Relaxed point defects in Cd2ZnSe3 (Imm2)

Each is one defect in a periodic cell, named by the atoms that it adds and removes. Nearby atoms may have rearranged, and its site needn't be the most stable one. Unless it was free, the lattice is the bulk crystal's, which may come from another functional.

One interstitial Cu atom (Cd16CuSe24Zn8, charge -1), relaxed in r2SCAN+rVV10:
49
Lattice="8.358 0 -5.9759 -8.358 0 -5.9759 0 12.61 0" pbc="T T T"
Cd -0.022 4.201 -11.925
Se 2.098 4.333 -10.368
Se -2.06 8.27 -10.339
Cd 2.047 2.08 -9.028
Zn -2.188 6.208 -8.995
Cd -2.21 10.566 -9.036
Cd -2.123 2.053 -8.935
Zn 1.931 6.295 -8.926
Cd 1.918 10.645 -8.891
Cu 2.864 8.362 -8.014
Se -0.179 6.145 -7.663
Se 4.317 6.326 -7.723
Se -4.172 6.257 -7.576
Se 4.263 10.595 -7.464
Se -4.225 1.987 -7.357
Se -0.001 2.021 -7.382
Se 4.084 1.998 -7.368
Se -0.217 10.751 -7.37
Se -4.182 10.618 -7.308
Cd 0.814 8.391 -6.488
Cd 4.128 4.29 -6.065
Zn 8.31 0.02 -5.959
Zn -0.069 0.063 -5.954
Zn 4.133 12.572 -6.028
Zn -4.161 0.003 -5.945
Cd -4.124 4.214 -5.949
Cd -0.023 4.214 -5.94
Cd -3.96 8.341 -5.95
Cd 4.091 8.358 -5.757
Se 6.201 0.037 -4.669
Se -6.296 12.608 -4.656
Se 2.062 12.571 -4.651
Se -2.113 0.038 -4.581
Se -1.727 8.267 -4.6
Se -6.165 8.32 -4.482
Se 6.191 4.238 -4.438
Se 2.094 4.367 -4.372
Se -2.073 4.261 -4.327
Se 2.06 8.335 -4.063
Cd 2.099 2.077 -3.072
Zn -1.996 6.387 -3.102
Cd -2.052 10.408 -3.149
Cd -2.128 2.052 -2.899
Zn 2.067 6.292 -2.824
Cd 2.04 10.622 -2.841
Se -0.037 6.257 -1.587
Se 0.034 1.99 -1.406
Se -0.106 10.641 -1.352
Cd 0.026 8.374 -0.032

One interstitial Cu atom (Cd32CuSe48Zn16, charge +1), relaxed in r2SCAN+rVV10:
97
Lattice="8.358 0 -11.9518 8.358 0 11.9518 8.358 -12.61 0" pbc="T T T"
Zn 16.708 -12.602 -11.945
Se 14.627 -8.323 -10.363
Se 10.48 -4.31 -10.329
Cd 14.631 -10.565 -8.959
Cd 10.372 -1.977 -8.964
Cu 12.552 -4.06 -8.873
Se 12.537 -6.301 -7.633
Se 12.536 -10.603 -7.367
Se 16.716 -10.618 -7.363
Se 8.329 -2.001 -7.35
Se 12.535 -2.029 -7.374
Zn 12.537 -12.605 -5.967
Zn 16.713 -12.605 -5.961
Cd 16.725 -8.378 -5.972
Cd 8.341 -4.255 -5.972
Zn 20.895 -12.572 -5.927
Cd 12.537 -8.416 -5.909
Cd 12.537 -4.266 -5.864
Se 14.625 -12.601 -4.646
Se 10.446 -0.017 -4.642
Se 10.431 -8.294 -4.369
Se 14.642 -8.293 -4.369
Se 18.811 -8.307 -4.378
Se 6.261 -4.312 -4.372
Se 10.415 -4.306 -4.353
Se 14.659 -4.305 -4.352
Cd 18.809 -10.556 -2.995
Cd 10.448 -10.55 -2.988
Cd 14.625 -10.55 -2.989
Zn 6.273 -6.312 -2.985
Zn 10.446 -6.307 -2.961
Zn 14.628 -6.307 -2.96
Zn 18.8 -6.312 -2.984
Cd 6.268 -2.053 -3.007
Cd 10.446 -2.054 -2.964
Cd 14.629 -2.054 -2.962
Se 8.349 -6.309 -1.642
Se 12.536 -6.301 -1.647
Se 16.724 -6.308 -1.641
Se 8.354 -10.618 -1.4
Se 12.537 -10.609 -1.393
Se 16.718 -10.619 -1.401
Se 20.894 -10.627 -1.399
Se 4.18 -1.975 -1.401
Se 8.34 -1.989 -1.387
Se 12.537 -2.003 -1.377
Se 16.734 -1.991 -1.385
Cd 4.183 -4.248 -0.1
Zn 12.537 -12.598 0.006
Zn 16.724 -12.601 0.007
Cd 8.365 -8.382 -0.004
Cd 12.536 -8.365 0
Cd 16.707 -8.382 -0.005
Cd 20.894 -8.39 -0.004
Cd 8.41 -4.235 -0.033
Cd 12.539 -4.249 0.01
Cd 16.673 -4.236 -0.028
Zn 12.537 -0.001 0.011
Se 10.446 -12.581 1.321
Se 14.627 -12.58 1.321
Se 10.448 0 1.332
Se 14.625 0 1.332
Se 10.446 -8.297 1.594
Se 14.626 -8.297 1.593
Se 18.803 -8.323 1.589
Se 6.245 -4.31 1.62
Se 10.443 -4.309 1.609
Se 14.635 -4.309 1.609
Cd 18.8 -10.565 2.993
Cd 10.441 -10.53 2.992
Cd 14.632 -10.529 2.992
Zn 6.317 -6.365 2.997
Zn 18.757 -6.364 2.997
Zn 10.452 -6.312 2.999
Zn 14.623 -6.311 2.998
Cd 10.465 -2.052 2.983
Cd 14.608 -2.052 2.983
Cd 6.343 -1.975 2.99
Se 8.368 -6.313 4.331
Se 12.537 -6.31 4.322
Se 16.706 -6.313 4.331
Se 12.537 -10.626 4.581
Se 16.715 -10.619 4.589
Se 8.386 -2.001 4.602
Se 12.537 -1.994 4.593
Zn 16.718 -12.605 5.991
Cd 12.536 -8.37 5.972
Cd 16.706 -8.378 5.979
Cd 8.375 -4.255 5.981
Cd 12.537 -4.25 5.97
Se 18.807 -12.602 7.306
Se 6.27 -0.017 7.311
Se 14.621 -8.308 7.573
Se 10.455 -4.312 7.58
Cd 10.448 -2.053 8.946
Cd 14.622 -10.556 8.957
Se 12.537 -6.339 10.285

One interstitial Ni atom (Cd16NiSe24Zn8, charge +2, atomic moments summing to 1.8 μB), loosely relaxed in r2SCAN+rVV10:
49
Lattice="8.358 0 -5.9759 -8.358 0 -5.9759 0 12.61 0" pbc="T T T"
Zn -0.001 0.034 -11.949
Se -2.073 4.304 -10.393
Se 2.095 4.284 -10.358
Se -2.02 8.303 -10.319
Se 2.2 8.284 -10.273
Cd -2.121 2.06 -8.999
Cd 2.052 2.054 -8.975
Zn -2.101 6.266 -8.976
Cd -2.116 10.584 -8.992
Cd 1.932 10.643 -8.993
Zn 1.982 6.203 -8.933
Ni 4.184 8.555 -8.796
Se -4.176 6.242 -7.659
Se -0.057 6.278 -7.594
Se 4.183 6.343 -7.648
Se -4.179 1.993 -7.375
Se -0.033 1.979 -7.403
Se 4.179 1.988 -7.431
Se -4.182 10.63 -7.378
Se 4.176 10.55 -7.42
Se -0.067 10.619 -7.335
Cd -4.179 8.346 -6.154
Zn -4.18 0.012 -5.978
Zn -0.003 0.032 -5.972
Zn 4.177 0.087 -5.951
Cd -8.335 4.18 -5.989
Cd -4.176 4.214 -5.976
Cd -0.019 4.178 -5.991
Cd 0.039 8.369 -6.036
Cd 4.18 4.136 -5.939
Cd 4.181 8.319 -5.805
Se -6.27 0.02 -4.663
Se -2.092 0.02 -4.662
Se 2.095 -0.001 -4.679
Se 6.26 12.607 -4.68
Se -2.089 4.286 -4.381
Se 2.076 4.305 -4.418
Se -2.195 8.282 -4.3
Se 2.024 8.303 -4.343
Cd -2.053 2.055 -2.999
Cd 2.121 2.062 -3.022
Zn -1.972 6.203 -2.955
Zn 2.107 6.266 -3
Cd -1.94 10.64 -3.018
Cd 2.112 10.585 -3.018
Se 0.065 6.281 -1.615
Se 0.032 1.982 -1.427
Se 0.061 10.622 -1.362
Cd -0.034 8.375 -0.059

One interstitial Ni atom (Cd16NiSe24Zn8, charge +4, atomic moments summing to 3.1 μB), relaxed in r2SCAN+rVV10:
49
Lattice="8.358 0 -5.9759 -8.358 0 -5.9759 0 12.61 0" pbc="T T T"
Zn 0.026 0.046 -11.929
Se -2.076 4.34 -10.379
Se 2.105 4.327 -10.336
Se -1.996 8.324 -10.286
Se 2.185 8.332 -10.249
Cd -2.121 2.081 -9.027
Cd 2.041 2.102 -8.959
Cd -2.12 10.595 -8.968
Cd 1.941 10.718 -8.956
Zn 1.967 6.237 -8.903
Zn -2.102 6.298 -8.945
Ni 4.178 8.501 -8.92
Se -4.183 6.282 -7.647
Se -0.064 6.293 -7.574
Se 4.176 6.431 -7.637
Se -4.177 2.016 -7.37
Se -0.054 2.006 -7.382
Se 4.179 2.004 -7.417
Se 4.181 10.429 -7.439
Se -4.178 10.668 -7.358
Se -0.068 10.655 -7.326
Cd -4.176 8.386 -6.147
Cd 0.088 8.399 -6.066
Zn -4.17 0.039 -5.956
Zn -0.018 0.051 -5.957
Cd -8.326 4.201 -5.972
Cd -4.181 4.241 -5.987
Cd -0.038 4.202 -5.969
Zn 4.182 0.13 -5.913
Cd 4.174 4.125 -5.906
Cd 4.179 8.334 -5.707
Se 2.095 12.604 -4.685
Se 6.268 12.604 -4.684
Se -6.255 0.072 -4.643
Se -2.092 0.073 -4.64
Se -2.113 4.327 -4.358
Se 2.067 4.335 -4.4
Se -2.183 8.333 -4.27
Se 1.996 8.321 -4.31
Cd -2.036 2.104 -2.979
Cd 2.125 2.077 -3.045
Zn 2.095 6.295 -2.97
Cd 2.124 10.595 -2.995
Cd -1.936 10.72 -2.978
Zn -1.975 6.237 -2.927
Se 0.057 6.293 -1.598
Se 0.055 2.002 -1.402
Se 0.074 10.653 -1.35
Cd -0.086 8.398 -0.089

One interstitial Ni atom (Cd16NiSe24Zn8, charge +1, atomic moments summing to 0.9 μB), loosely relaxed in r2SCAN+rVV10:
49
Lattice="8.358 0 -5.9759 -8.358 0 -5.9759 0 12.61 0" pbc="T T T"
Se -2.081 4.336 -10.375
Se 2.089 8.24 -10.408
Se 2.089 4.294 -10.349
Se -2.07 8.314 -10.337
Cd 2.084 10.504 -9.171
Cd -2.093 2.114 -8.992
Cd 2.089 2.053 -8.964
Zn -2.091 6.307 -8.953
Zn 2.089 6.283 -8.95
Cd -2.158 10.586 -9.045
Se -4.178 6.282 -7.642
Se -0.002 6.319 -7.641
Se 4.179 6.32 -7.639
Se -4.177 2.001 -7.399
Se -0.009 2.024 -7.382
Se 4.187 2.023 -7.382
Se -4.155 10.604 -7.358
Se -0.013 10.576 -7.362
Se 4.184 10.58 -7.359
Ni 2.083 11.284 -6.554
Zn -4.191 0.014 -6.01
Zn -0.052 0.083 -5.965
Zn 4.231 0.085 -5.959
Cd -8.344 4.235 -5.984
Cd -4.194 4.234 -5.986
Cd -0.026 4.27 -6
Cd 4.203 4.268 -6.001
Cd -4.159 8.333 -6.01
Cd -0.011 8.31 -5.938
Cd 4.188 8.312 -5.938
Se -6.268 0.034 -4.678
Se -2.116 0.041 -4.655
Se 6.298 0.043 -4.655
Se 2.092 0.005 -4.57
Se -2.101 4.335 -4.399
Se 2.089 4.353 -4.438
Se -2.11 8.313 -4.36
Se 2.088 8.297 -4.36
Cd -2.029 10.585 -3.066
Cd -2.088 2.113 -3.017
Cd 2.086 2.216 -2.974
Zn -2.091 6.306 -2.976
Zn 2.088 6.298 -2.971
Cd 2.087 10.502 -2.936
Se -0.003 6.281 -1.666
Se -0.005 2.002 -1.422
Se -0.029 10.604 -1.382
Zn 0.014 0.014 -0.034
Cd -0.021 8.333 -0.034

One interstitial Ni atom (Cd16NiSe24Zn8, charge +3, atomic moments summing to 2.4 μB), relaxed in r2SCAN+rVV10:
49
Lattice="8.358 0 -5.9759 -8.358 0 -5.9759 0 12.61 0" pbc="T T T"
Se -2.069 4.305 -10.396
Se 2.103 4.311 -10.35
Se -2.007 8.297 -10.305
Se 2.203 8.299 -10.259
Cd -2.122 2.05 -9.018
Cd 2.048 2.073 -8.984
Zn -2.11 6.26 -8.972
Cd -2.12 10.58 -8.987
Cd 1.934 10.68 -8.972
Zn 1.955 6.214 -8.913
Ni 4.176 8.476 -8.865
Se -4.18 6.242 -7.654
Se -0.074 6.274 -7.581
Se 4.177 6.372 -7.648
Se -4.176 1.987 -7.385
Se -0.035 1.986 -7.41
Se 4.182 1.973 -7.446
Se 4.183 10.453 -7.447
Se -4.179 10.636 -7.374
Se -0.071 10.626 -7.333
Cd -4.178 8.353 -6.165
Cd 0.069 8.375 -6.06
Zn -8.344 0.041 -5.978
Zn -4.178 0.014 -5.978
Zn -0.011 0.042 -5.978
Cd -8.327 4.173 -5.989
Cd -4.178 4.203 -5.99
Cd -0.033 4.174 -5.988
Zn 4.182 0.106 -5.929
Cd 4.177 4.083 -5.915
Cd 4.179 8.311 -5.749
Se -6.263 0.033 -4.662
Se -2.092 0.036 -4.663
Se 2.093 12.589 -4.697
Se 6.27 12.587 -4.696
Se -2.102 4.314 -4.373
Se 2.068 4.307 -4.419
Se -2.205 8.303 -4.282
Se 2.007 8.299 -4.329
Cd -2.043 2.076 -3.008
Cd 2.127 2.051 -3.042
Zn 2.107 6.262 -2.994
Cd 2.122 10.583 -3.014
Cd -1.93 10.683 -2.998
Zn -1.959 6.218 -2.936
Se 0.072 6.274 -1.606
Se 0.04 1.985 -1.434
Se 0.075 10.626 -1.359
Cd -0.07 8.376 -0.085

One interstitial Ni atom (Cd32NiSe48Zn16), relaxed in r2SCAN+rVV10:
97
Lattice="8.358 0 -11.9518 8.358 0 11.9518 8.358 -12.61 0" pbc="T T T"
Se 10.447 -4.341 -10.367
Se 14.622 -8.302 -10.342
Cd 10.443 -2.088 -9.055
Cd 14.614 -10.545 -8.954
Zn 10.446 -6.32 -8.938
Zn 14.621 -6.312 -8.939
Se 12.531 -6.324 -7.616
Se 12.531 -10.626 -7.354
Se 16.693 -10.596 -7.347
Se 8.316 -2.062 -7.323
Se 12.566 -2.057 -7.316
Ni 10.432 -1.305 -6.582
Zn 16.713 -12.596 -5.972
Cd 12.532 -8.381 -5.963
Cd 16.698 -8.35 -5.965
Zn 4.184 -0.01 -5.957
Cd 8.372 -4.296 -5.926
Cd 12.52 -4.296 -5.924
Se 6.281 -0.01 -4.639
Se 10.452 -0.023 -4.555
Se 10.446 -8.323 -4.361
Se 14.619 -8.309 -4.362
Se 18.805 -8.292 -4.389
Se 6.265 -4.327 -4.353
Se 14.628 -4.327 -4.352
Se 10.445 -4.357 -4.316
Cd 10.446 -10.572 -2.978
Cd 14.627 -10.563 -2.987
Zn 6.269 -6.319 -2.959
Zn 14.624 -6.319 -2.958
Zn 18.805 -6.305 -2.976
Cd 6.278 -2.067 -2.988
Cd 14.616 -2.066 -2.987
Cd 18.804 -10.485 -2.949
Zn 10.446 -6.353 -2.929
Cd 10.448 -2.106 -2.934
Se 8.35 -6.335 -1.622
Se 12.542 -6.336 -1.623
Se 16.721 -6.326 -1.647
Se 8.352 -10.614 -1.388
Se 12.541 -10.615 -1.389
Se 16.71 -10.624 -1.376
Se 20.898 -10.624 -1.377
Se 4.184 -2.007 -1.389
Se 8.344 -2.021 -1.359
Se 12.55 -2.022 -1.357
Se 16.709 -2.008 -1.388
Cd 8.374 -8.387 0.039
Cd 12.518 -8.388 0.039
Cd 16.716 -8.376 0.014
Cd 20.893 -8.375 0.014
Cd 4.188 -4.259 -0.01
Cd 8.355 -4.271 0.023
Cd 12.536 -4.273 0.023
Cd 16.707 -4.26 -0.009
Zn 4.18 -0.003 -0.004
Zn 8.362 -0.012 0.019
Zn 12.531 -0.011 0.018
Se 10.447 -12.606 1.297
Se 14.62 -12.596 1.33
Se 22.988 -12.593 1.329
Se 10.447 -0.026 1.35
Se 14.628 -8.302 1.609
Se 18.805 -8.317 1.613
Se 6.256 -4.319 1.612
Se 10.446 -4.329 1.617
Se 14.636 -4.32 1.61
Se 10.446 -8.354 1.651
Cd 14.603 -2.048 2.944
Cd 10.445 -10.638 3.048
Cd 18.804 -10.57 2.996
Cd 14.637 -10.546 2.996
Zn 10.445 -6.333 3.009
Zn 14.63 -6.312 3.012
Cd 10.445 -2.086 3.013
Cd 6.281 -2.049 2.951
Se 8.354 -6.301 4.329
Se 12.538 -6.302 4.328
Se 16.719 -6.326 4.335
Se 12.557 -10.597 4.603
Se 16.719 -10.627 4.596
Se 8.336 -2.007 4.592
Se 12.554 -2.007 4.592
Zn 12.539 -12.594 5.982
Cd 12.553 -8.351 5.986
Cd 16.718 -8.382 5.989
Cd 8.349 -4.252 5.989
Cd 12.544 -4.253 5.988
Zn 8.353 -0.009 5.994
Se 6.258 -0.01 7.314
Se 10.447 -0.016 7.314
Se 14.631 -8.31 7.59
Se 10.446 -4.312 7.577
Cd 14.624 -10.564 8.965
Cd 10.446 -2.068 8.973
Se 12.53 -6.326 10.304
Zn 8.356 -0.003 11.948

One interstitial Co atom (Cd16CoSe24Zn8, charge +3, atomic moments summing to 3.5 μB), loosely relaxed in r2SCAN+rVV10:
49
Lattice="8.358 0 -5.9759 -8.358 0 -5.9759 0 12.61 0" pbc="T T T"
Se -2.07 4.309 -10.39
Se 2.099 4.303 -10.354
Se -2.001 8.3 -10.294
Se 2.183 8.305 -10.276
Cd -2.117 2.056 -9.012
Cd 2.042 2.08 -8.971
Zn -2.108 6.259 -8.964
Cd -2.116 10.587 -8.982
Cd 1.928 10.694 -8.974
Zn 1.97 6.206 -8.922
Co 4.19 8.48 -8.908
Se -4.182 6.243 -7.645
Se -0.063 6.27 -7.592
Se 4.175 6.376 -7.633
Se -4.177 2.002 -7.388
Se -0.038 1.994 -7.4
Se 4.178 1.973 -7.443
Se 4.182 10.428 -7.449
Se -4.178 10.658 -7.368
Se -0.068 10.633 -7.328
Cd -4.183 8.371 -6.187
Cd 0.091 8.371 -6.08
Zn -4.178 0.042 -5.971
Zn -8.351 0.053 -5.974
Zn -0.004 0.052 -5.972
Cd -8.332 4.182 -5.983
Cd -4.181 4.202 -5.98
Cd -0.032 4.182 -5.979
Zn 4.182 0.123 -5.913
Cd 4.178 4.086 -5.91
Cd 4.182 8.305 -5.723
Se -6.265 0.044 -4.662
Se -2.091 0.05 -4.662
Se 2.096 12.597 -4.688
Se 6.267 12.595 -4.687
Se -2.106 4.31 -4.373
Se 2.067 4.311 -4.413
Se -2.176 8.316 -4.309
Se 2.004 8.3 -4.319
Cd -2.043 2.085 -2.995
Cd 2.119 2.056 -3.035
Zn 2.101 6.26 -2.987
Cd 2.12 10.588 -3.009
Cd -1.925 10.701 -2.999
Zn -1.975 6.216 -2.944
Se 0.056 6.277 -1.614
Se 0.038 1.994 -1.428
Se 0.073 10.636 -1.355
Cd -0.078 8.378 -0.094

One interstitial Co atom (Cd16CoSe24Zn8, charge +1, atomic moments summing to 1.9 μB), relaxed in r2SCAN+rVV10:
49
Lattice="8.358 0 -5.9759 -8.358 0 -5.9759 0 12.61 0" pbc="T T T"
Se -2.075 4.302 -10.381
Se 2.08 4.274 -10.367
Se -2.051 8.292 -10.345
Se 2.167 8.262 -10.328
Cd 2.075 2.037 -8.984
Cd -2.106 2.07 -8.981
Zn -2.08 6.276 -8.971
Cd -2.103 10.556 -8.995
Cd 2.007 10.591 -8.981
Zn 2.016 6.225 -8.95
Co 4.179 8.749 -8.688
Se -4.178 6.245 -7.672
Se 4.179 6.312 -7.671
Se -0.029 6.301 -7.603
Se -4.178 1.992 -7.369
Se -0.011 1.979 -7.395
Se 4.179 2.029 -7.399
Se -4.18 10.618 -7.388
Se -0.038 10.601 -7.36
Se 4.178 10.671 -7.332
Cd -4.178 8.337 -6.123
Zn -0.006 0.007 -5.989
Cd -4.178 4.228 -5.973
Cd -0.007 4.203 -6.004
Cd 4.18 4.241 -5.96
Cd -8.342 8.377 -5.981
Cd -0.012 8.374 -5.982
Zn -4.178 12.606 -5.98
Zn 4.18 0.147 -5.89
Cd 4.18 8.335 -5.885
Se 2.077 0.005 -4.653
Se 6.282 0.005 -4.653
Se -6.269 12.6 -4.662
Se -2.088 12.601 -4.662
Se -2.08 4.277 -4.39
Se 2.076 4.303 -4.405
Se -2.164 8.265 -4.354
Se 2.053 8.292 -4.368
Cd -2.075 2.039 -3.009
Cd 2.107 2.07 -3.006
Zn -2.017 6.229 -2.975
Zn 2.082 6.275 -2.994
Cd -2.009 10.592 -3.003
Cd 2.102 10.557 -3.02
Se 0.029 6.304 -1.628
Se 0.012 1.98 -1.42
Se 0.037 10.602 -1.385
Zn 0.006 0.008 -0.014
Cd 0.007 4.204 -0.03

One interstitial Co atom (Cd16CoSe24Zn8, charge -1), loosely relaxed in r2SCAN+rVV10:
49
Lattice="8.358 0 -5.9759 -8.358 0 -5.9759 0 12.61 0" pbc="T T T"
Se -2.059 4.394 -10.417
Se -2.083 8.3 -10.366
Se 2.088 3.999 -10.146
Cd 2.032 10.375 -9.203
Zn 2.079 6.155 -9.081
Cd -2.044 10.601 -9.109
Cd -2.061 2.184 -8.987
Zn -2.077 6.314 -8.937
Cd 2.072 0.935 -8.366
Se 0.027 6.408 -7.661
Se 4.13 6.403 -7.66
Se -4.168 6.267 -7.615
Se -4.171 2.068 -7.427
Se -4.088 10.619 -7.421
Se 4.228 2.132 -7.343
Se -0.05 2.168 -7.323
Se -0.149 10.637 -7.27
Se 4.215 10.693 -7.235
Co 2.001 11.351 -6.917
Zn -4.115 0.051 -6.073
Zn 0.024 0.129 -6
Cd -0.006 4.4 -5.979
Cd 4.175 4.375 -6.004
Cd -4.114 8.375 -6.043
Cd 4.155 8.404 -5.952
Zn 4.251 0.152 -5.948
Cd -8.195 4.237 -5.899
Cd -4.344 4.235 -5.896
Cd -0.002 8.396 -5.93
Se -6.229 12.562 -4.853
Se -2.084 0.092 -4.657
Se 6.356 0.114 -4.639
Se 2.151 12.564 -4.619
Se -6.267 8.148 -4.542
Se -2.131 4.399 -4.427
Se 2.094 4.352 -4.391
Se -2.106 8.333 -4.34
Se 2.085 8.309 -4.325
Cd -2.197 10.638 -3.06
Cd 2.088 2.08 -3.044
Cd -2.114 2.164 -3.036
Zn -2.118 6.322 -2.954
Zn 2.091 6.306 -2.947
Cd 2.088 10.547 -2.909
Se -0.011 6.262 -1.646
Se -0.007 2.068 -1.455
Se -0.092 10.631 -1.443
Zn 0.019 0.057 -0.089
Cd -0.046 8.376 -0.086

One interstitial Co atom (Cd16CoSe24Zn8, atomic moments summing to 1.2 μB), relaxed in r2SCAN+rVV10:
49
Lattice="8.358 0 -5.9759 -8.358 0 -5.9759 0 12.61 0" pbc="T T T"
Se -2.053 4.39 -10.428
Se 2.098 8.193 -10.448
Se -2.069 8.296 -10.372
Se 2.087 4.002 -10.143
Cd 2.085 10.482 -9.259
Zn 2.085 6.152 -9.064
Cd -2.122 10.568 -9.095
Cd -2.072 2.214 -8.99
Zn -2.086 6.305 -8.944
Cd 2.072 1.094 -8.416
Se 0.022 6.383 -7.67
Se 4.141 6.379 -7.663
Se -4.173 6.261 -7.618
Se -4.171 2.07 -7.429
Se -4.137 10.616 -7.411
Se -0.076 2.129 -7.297
Se 4.257 2.099 -7.329
Se -0.128 10.598 -7.307
Se 4.221 10.671 -7.256
Co 1.967 11.393 -6.876
Zn -4.129 0.057 -6.091
Zn -0.111 0.126 -5.952
Cd -0.005 4.39 -5.972
Cd 4.18 4.359 -5.998
Cd -4.141 8.358 -6.044
Cd 4.17 8.368 -5.953
Zn 4.37 0.136 -5.938
Cd -8.194 4.238 -5.902
Cd -4.339 4.241 -5.89
Cd -0.009 8.344 -5.923
Se -6.239 0.01 -4.851
Se 2.135 12.601 -4.663
Se -2.147 0.063 -4.617
Se 6.396 0.1 -4.595
Se -2.128 4.391 -4.429
Se 2.096 4.355 -4.4
Se -2.119 8.305 -4.356
Se 2.089 8.305 -4.341
Cd -2.153 10.574 -3.056
Cd 2.098 2.111 -3.04
Cd -2.09 2.182 -3.037
Cd 2.079 10.557 -2.965
Zn -2.101 6.306 -2.944
Zn 2.092 6.305 -2.948
Se 0.002 6.266 -1.64
Se 0.004 2.065 -1.462
Se -0.067 10.63 -1.441
Zn 0.006 0.06 -0.109
Cd -0.015 8.374 -0.074

One interstitial Co atom (Cd16CoSe24Zn8, charge +2, atomic moments summing to 2.7 μB), relaxed in r2SCAN+rVV10:
49
Lattice="8.358 0 -5.9759 -8.358 0 -5.9759 0 12.61 0" pbc="T T T"
Zn 0.007 0.043 -11.946
Se -2.072 4.304 -10.381
Se 2.099 4.306 -10.36
Se -2.016 8.299 -10.306
Se 2.148 8.313 -10.296
Cd -2.117 2.053 -9.002
Cd 2.054 2.081 -8.971
Zn -2.1 6.266 -8.963
Cd -2.117 10.581 -8.987
Cd 1.948 10.684 -8.967
Zn 1.987 6.226 -8.934
Co 4.181 8.472 -8.904
Se -4.179 6.258 -7.65
Se -0.049 6.279 -7.593
Se 4.178 6.342 -7.623
Se -4.179 1.997 -7.382
Se -0.032 1.989 -7.401
Se 4.179 1.982 -7.426
Se 4.179 10.486 -7.431
Se -4.18 10.642 -7.37
Se -0.067 10.633 -7.335
Cd -4.175 8.36 -6.14
Cd 0.063 8.377 -6.053
Zn -4.179 0.025 -5.973
Zn -0.007 0.043 -5.969
Cd -8.337 4.186 -5.984
Cd -4.179 4.216 -5.987
Cd -0.021 4.185 -5.983
Zn 4.179 0.075 -5.948
Cd 4.178 4.117 -5.915
Cd 4.18 8.327 -5.771
Se -6.266 0.043 -4.658
Se -2.092 0.044 -4.658
Se 2.097 12.6 -4.683
Se 6.261 12.598 -4.683
Se -2.099 4.307 -4.383
Se 2.071 4.305 -4.404
Se -2.144 8.314 -4.317
Se 2.019 8.3 -4.33
Cd -2.054 2.081 -2.995
Cd 2.117 2.054 -3.025
Zn -1.987 6.225 -2.955
Zn 2.1 6.267 -2.986
Cd 2.117 10.582 -3.013
Cd -1.95 10.686 -2.99
Se 0.05 6.28 -1.616
Se 0.032 1.99 -1.425
Se 0.068 10.634 -1.36
Cd -0.059 8.38 -0.077
